Relaxed point defects in SrCaS2 (P4/mmm)

Each is one defect in a periodic cell, named by the atoms that it adds and removes. Nearby atoms may have rearranged, and its site needn't be the most stable one. Unless it was free, the lattice is the bulk crystal's, which may come from another functional.

Cl in place of one S atom (Ca24ClS47Sr24, charge +1), relaxed in r2SCAN+rVV10:
96
Lattice="8.2885 0 -11.716 4.1443 12.4328 -5.858 8.2885 4.1443 11.716" pbc="T T T"
S 12.458 12.458 -14.655
S 10.361 6.189 -11.716
Sr 8.29 8.292 -11.715
Sr 12.432 8.292 -11.716
S 10.361 10.359 -11.717
Sr 8.295 12.428 -11.726
Sr 12.427 12.429 -11.705
Ca 6.213 2.072 -8.781
S 8.314 4.119 -8.797
Ca 10.36 6.219 -8.78
S 8.289 8.289 -8.787
S 12.431 8.28 -8.789
Ca 10.367 10.353 -8.792
Ca 14.504 10.359 -8.788
S 12.423 12.43 -8.781
S 16.575 12.435 -8.782
S 8.264 12.457 -8.777
Ca 14.502 14.506 -8.769
Ca 10.36 2.072 -8.623
S 6.217 2.072 -5.858
S 6.216 6.219 -5.857
S 10.357 6.214 -5.861
S 14.512 6.215 -5.858
Sr 4.145 8.286 -5.858
Sr 8.288 8.285 -5.859
Sr 12.436 8.28 -5.859
S 6.217 10.388 -5.858
S 10.367 10.353 -5.859
S 14.5 10.359 -5.854
Sr 8.34 12.38 -5.858
Sr 12.436 12.437 -5.854
Sr 16.574 12.425 -5.854
S 14.506 14.505 -5.852
S 18.642 14.499 -5.857
Sr 20.67 16.524 -5.858
S 10.361 2.074 -5.821
Sr 8.282 4.149 -5.848
Sr 12.438 4.154 -5.848
Ca 6.22 2.072 -2.935
S 4.119 4.12 -2.919
S 8.279 4.147 -2.925
S 12.439 4.145 -2.925
Ca 6.223 6.225 -2.934
Ca 10.362 6.216 -2.931
Ca 14.503 6.215 -2.934
S 4.144 8.289 -2.929
S 8.289 8.295 -2.934
S 12.44 8.287 -2.929
S 16.604 8.261 -2.918
Ca 6.217 10.358 -2.922
Ca 10.368 10.355 -2.921
Ca 14.497 10.366 -2.937
S 12.425 12.434 -2.928
S 16.577 12.426 -2.924
S 8.262 12.46 -2.94
Ca 14.504 14.505 -2.927
Ca 18.643 14.497 -2.924
Cl 2.072 2.072 0
S 6.185 2.072 -0.001
Sr 8.293 4.14 0
Sr 12.429 4.149 0
Sr 4.195 4.197 0
S 6.223 6.222 -0.001
S 10.359 6.216 -0.005
S 14.537 6.216 0.001
Sr 8.291 8.296 -0.004
Sr 12.43 8.284 -0.004
Sr 16.526 8.342 0
S 6.213 10.364 -0.004
S 10.366 10.362 -0.004
S 14.499 10.368 0
Sr 8.293 12.424 0.01
Sr 12.43 12.441 0
S 10.354 14.507 0.001
S 14.509 14.508 0.003
Ca 6.218 2.074 2.934
S 4.116 4.118 2.919
S 8.282 4.145 2.925
S 12.442 4.142 2.925
Ca 6.223 6.222 2.937
Ca 10.363 6.216 2.912
S 8.289 8.287 2.924
S 12.442 8.291 2.923
Ca 10.361 10.363 2.93
Ca 14.499 10.368 2.935
S 12.436 12.441 2.931
Ca 10.353 14.5 2.921
Ca 14.506 14.503 2.922
Sr 8.283 4.135 5.848
S 10.361 6.215 5.822
Sr 8.284 8.297 5.848
Sr 12.439 8.292 5.847
S 10.365 10.358 5.862
Ca 10.362 6.217 8.625
S 8.317 4.17 8.797
Ca 10.36 10.364 8.779
